Relaxed crystal structures

InSeF (C2/m), relaxed in r2SCAN+rVV10:
{"group": "C2/m", "cell": {"a": 12.08, "b": 3.847, "c": 5.948, "beta": 113.59}, "sites": [["In", "4i", 0.227, 0, 0.2445], ["Se", "4i", 0.4064, 0, 0.6829], ["F", "4i", 0.1838, 0, 0.8629]]}

BiInSe3 (R-3m), relaxed in r2SCAN+rVV10:
{"group": "R-3m", "cell": {"a": 4.042, "c": 57.612}, "sites": [["Se", "3a", 0, 0, 0], ["Se", "3b", 0, 0, 0.5], ["Se", "6c", 0, 0, 0.1123], ["In", "6c", 0, 0, 0.1986], ["Bi", "6c", 0, 0, 0.299], ["Se", "6c", 0, 0, 0.3955]]}

BiInSe (R-3m), relaxed in r2SCAN+rVV10:
{"group": "R-3m", "cell": {"a": 4.188, "c": 38.152}, "sites": [["In", "6c", 0, 0, 0.0367], ["Se", "6c", 0, 0, 0.4009], ["Bi", "6c", 0, 0, 0.1896]]}

In2Sb2Te3Se2 (R-3m), relaxed in r2SCAN+rVV10:
{"group": "R-3m", "cell": {"a": 4.177, "c": 56.356}, "sites": [["Te", "3a", 0, 0, 0], ["Sb", "6c", 0, 0, 0.3693], ["Te", "6c", 0, 0, 0.2666], ["Se", "6c", 0, 0, 0.121], ["In", "6c", 0, 0, 0.4752]]}

In2SnGeSe2 (R3m), relaxed in r2SCAN+rVV10:
{"group": "R3m", "cell": {"a": 4.159, "c": 35.357}, "sites": [["Ge", "3a", 0, 0, 0.6809], ["In", "3a", 0, 0, 0.7546], ["Se", "3a", 0, 0, 0.1211], ["Sn", "3a", 0, 0, 0.3204], ["In", "3a", 0, 0, 0.2412], ["Se", "3a", 0, 0, 0.8746]]}

Bi2In2Te3Se2 (R-3m), relaxed in r2SCAN+rVV10:
{"group": "R-3m", "cell": {"a": 4.241, "c": 56.665}, "sites": [["Te", "3a", 0, 0, 0], ["Bi", "6c", 0, 0, 0.3705], ["Te", "6c", 0, 0, 0.2647], ["Se", "6c", 0, 0, 0.1219], ["In", "6c", 0, 0, 0.4754]]}

Bi2In2Te3Se2 (R-3m), relaxed in optB86b-vdW:
{"group": "R-3m", "cell": {"a": 4.27, "c": 55.799}, "sites": [["Te", "3a", 0, 0, 0], ["Bi", "6c", 0, 0, 0.3711], ["Te", "6c", 0, 0, 0.2634], ["Se", "6c", 0, 0, 0.1206], ["In", "6c", 0, 0, 0.4748]]}

Bi2In2Te2Se3 (R-3m), relaxed in r2SCAN+rVV10:
{"group": "R-3m", "cell": {"a": 4.232, "c": 55.207}, "sites": [["Se", "3a", 0, 0, 0], ["Bi", "6c", 0, 0, 0.3676], ["Se", "6c", 0, 0, 0.2717], ["Te", "6c", 0, 0, 0.1158], ["In", "6c", 0, 0, 0.4749]]}

Bi2In2Te2Se3 (R-3m), relaxed in optB86b-vdW:
{"group": "R-3m", "cell": {"a": 4.263, "c": 54.154}, "sites": [["Se", "3a", 0, 0, 0], ["Bi", "6c", 0, 0, 0.3681], ["Se", "6c", 0, 0, 0.2703], ["Te", "6c", 0, 0, 0.1144], ["In", "6c", 0, 0, 0.4742]]}
